Relaxed surfaces of LiAlW2N4 (Pnnm)

Miller indices refer to the conventional cell with roughly a = 5.0 Å, b = 10.2 Å, c = 2.9 Å. A slab's termination, or an adsorbate's site, needn't be the most stable one. Unless it was free, the lattice is the bulk crystal's, which may come from another functional.

A (010) slab (8 Al, 8 Li, 32 N and 16 W atoms), relaxed in r2SCAN:
64
Lattice="4.9544 0 0 0 5.7291 0 0 0 35.1608" pbc="T T F"
Li 4.892 0.196 7.547
Al 2.453 4.234 7.672
N 1.645 2.889 8.645
N 1.631 5.668 8.605
N 4.05 1.428 8.733
N 4.025 4.315 8.662
W 0.786 1.434 9.841
W 0.758 4.284 9.9
W 3.24 0.016 9.97
W 3.258 2.843 9.964
N 1.527 0.003 11.195
N 1.536 2.852 11.201
N 4.17 1.428 11.28
N 4.142 4.293 11.293
Li 2.467 1.431 12.46
Al 4.951 2.858 12.465
Li 2.472 4.29 12.455
Al 4.951 5.726 12.461
N 0.797 1.428 13.685
N 0.797 4.292 13.682
N 3.433 2.859 13.772
N 3.434 5.726 13.771
W 1.712 2.86 14.969
W 1.712 5.724 14.969
W 4.189 1.427 15.091
W 4.189 4.292 15.09
N 0.956 1.427 16.294
N 0.956 4.292 16.293
N 3.274 2.86 16.383
N 3.274 5.724 16.382
Al 2.477 1.428 17.581
Li 0 2.86 17.58
Al 2.477 4.292 17.58
Li 0 5.724 17.58
N 1.68 2.86 18.778
N 1.68 5.725 18.778
N 3.999 1.428 18.868
N 3.999 4.292 18.867
W 0.765 1.428 20.071
W 0.765 4.292 20.069
W 3.243 2.86 20.192
W 3.243 5.724 20.191
N 1.521 2.861 21.39
N 1.521 5.723 21.389
N 4.158 1.427 21.479
N 4.158 4.292 21.476
Li 2.483 1.425 22.706
Al 0.003 2.861 22.699
Li 2.487 4.296 22.701
Al 0.003 5.723 22.696
N 0.813 1.428 23.868
N 0.784 4.293 23.881
N 3.427 2.867 23.966
N 3.418 5.716 23.96
W 1.715 2.88 25.191
W 1.696 5.707 25.196
W 4.196 1.42 25.261
W 4.168 4.299 25.32
N 0.905 4.293 26.428
N 3.309 0.025 26.515
N 0.93 1.451 26.499
N 3.324 2.804 26.556
Al 2.502 1.369 27.489
Li 0.062 3.06 27.614

A (010) slab (4 Al, 4 Li, 16 N and 8 W atoms), relaxed in r2SCAN with the first 16 atoms held:
32
Lattice="2.8646 0 0 0 4.9544 0 0 0 33.961" pbc="T T F"
Al 0 0 12.475
Li 1.432 2.477 12.475
N 1.432 0.796 13.675
N 0 3.433 13.762
W 0 1.712 14.967
W 1.432 4.189 15.088
N 1.432 0.956 16.294
N 0 3.273 16.381
Li 0 0 17.58
Al 1.432 2.477 17.58
N 0 1.681 18.78
N 1.432 3.998 18.867
W 1.432 0.765 20.073
W 0 3.243 20.193
N 0 1.521 21.399
N 1.432 4.159 21.486
Al 1.432 2.54 7.336
Li 0 4.924 7.421
N 0 1.654 8.546
N 1.432 4.035 8.612
W 1.432 0.773 9.863
W 0 3.245 9.951
N 0 1.53 11.181
N 1.432 4.156 11.255
Al 0 0.006 22.728
Li 1.432 2.486 22.726
N 1.432 0.792 23.879
N 0 3.42 23.975
W 0 1.711 25.258
W 1.432 4.175 25.345
N 1.432 0.886 26.372
N 0 3.282 26.424

A (101) slab (10 Al, 10 Li, 40 N and 20 W atoms), relaxed in r2SCAN:
80
Lattice="5.7229 0 0 0 10.2104 0 0 0 27.9057" pbc="T T F"
W 1.471 7.583 7.5
W 4.332 7.733 7.5
N 5.661 6.338 8.187
N 2.996 6.361 8.212
N 0.134 8.955 8.212
N 2.799 8.978 8.187
Li 4.264 0.092 8.939
Li 1.402 5.013 8.939
Al 1.449 0 9.125
Al 4.311 5.105 9.125
N 2.723 1.32 9.696
N 5.585 3.786 9.696
N 0.034 1.145 9.859
N 2.895 3.96 9.859
W 0.043 7.616 9.895
W 2.904 7.7 9.895
W 4.242 2.506 10.52
W 1.38 2.599 10.52
N 4.275 6.324 10.683
N 1.524 6.408 10.747
N 4.385 8.907 10.747
N 1.413 8.992 10.683
Li 2.86 0.026 11.473
Al 5.697 0.031 11.462
Al 2.836 5.074 11.462
Li 5.721 5.079 11.473
N 1.322 1.312 12.198
N 4.183 3.793 12.198
N 4.303 1.211 12.275
N 1.441 3.894 12.275
W 4.334 7.596 12.371
W 1.472 7.719 12.371
W 2.803 2.492 13.052
W 5.665 2.613 13.052
N 2.824 6.301 13.14
N 5.686 9.015 13.14
N 0.101 6.398 13.227
N 2.962 8.918 13.227
Li 1.421 0 13.953
Al 4.283 0 13.953
Al 1.421 5.105 13.953
Li 4.283 5.105 13.953
N 5.603 1.293 14.679
N 2.742 3.813 14.679
N 2.88 1.196 14.766
N 0.019 3.91 14.766
W 2.901 7.597 14.853
W 0.039 7.718 14.853
W 1.371 2.491 15.534
W 4.232 2.614 15.534
N 1.401 6.316 15.631
N 4.263 8.999 15.631
N 4.382 6.417 15.708
N 1.521 8.898 15.708
Al 0.007 5.136 16.443
Li 2.844 5.132 16.433
Al 2.869 10.18 16.443
Li 5.706 10.184 16.433
N 1.43 1.218 17.222
N 4.181 1.303 17.158
N 1.319 3.802 17.158
N 4.291 3.887 17.222
W 1.462 7.611 17.386
W 4.324 7.704 17.386
W 5.661 2.51 18.011
W 2.8 2.595 18.011
N 5.671 6.25 18.047
N 2.809 9.065 18.047
N 2.981 6.425 18.21
N 0.119 8.891 18.21
Al 1.393 0 18.781
Al 4.255 5.106 18.781
Li 1.44 5.197 18.967
Li 4.302 10.118 18.967
N 0.044 1.233 19.719
N 2.709 1.256 19.694
N 5.57 3.85 19.694
N 2.905 3.872 19.719
W 4.233 2.478 20.406
W 1.372 2.628 20.406

A (100) slab (6 Al, 6 Li, 24 N and 12 W atoms), relaxed in r2SCAN:
48
Lattice="2.8646 0 0 0 10.2104 0 0 0 30.5493" pbc="T T F"
W 0 7.535 7.5
N 1.432 8.806 8.131
N 1.432 6.213 8.305
Li 0 0.111 8.98
Al 0 5.107 9.296
N 1.432 3.921 9.845
W 1.432 7.701 9.895
N 1.432 1.273 10.054
W 0 2.593 10.709
N 0 6.411 10.687
N 0 8.998 10.781
Al 1.432 0.025 11.527
Li 1.432 5.066 11.621
N 0 1.229 12.335
W 0 7.622 12.37
N 0 3.818 12.463
N 1.432 8.947 13.106
W 1.432 2.509 13.23
N 1.432 6.325 13.274
Li 0 0.021 14.022
Al 0 5.119 14.05
N 1.432 3.924 14.804
W 1.432 7.734 14.836
N 1.432 1.304 14.962
N 0 6.409 15.588
W 0 2.629 15.714
N 0 9.029 15.746
Al 1.432 0.014 16.499
Li 1.432 5.126 16.527
N 0 1.22 17.276
W 0 7.614 17.319
N 0 3.842 17.443
N 1.432 8.924 18.087
W 1.432 2.516 18.179
N 1.432 6.334 18.215
Li 0 10.171 18.928
Al 0 5.13 19.022
N 1.432 3.893 19.769
W 1.432 7.699 19.841
N 1.432 1.306 19.863
N 0 6.378 20.495
W 0 2.596 20.654
N 0 9.026 20.705
Al 1.432 0.001 21.254
Li 1.432 5.217 21.569
N 0 1.107 22.244
N 0 3.701 22.419
W 1.432 2.43 23.049
